Relaxed crystal structures

KCoCl4 (I41/a), relaxed in r2SCAN+U:
{"group": "I4_1/a", "origin": 2, "cell": {"a": 6.68, "c": 15.391}, "sites": [["Co", "4a", 0, 0.25, 0.125], ["K", "4b", 0, 0.25, 0.625], ["Cl", "16f", 0.1338, 0.0064, 0.2003]]}
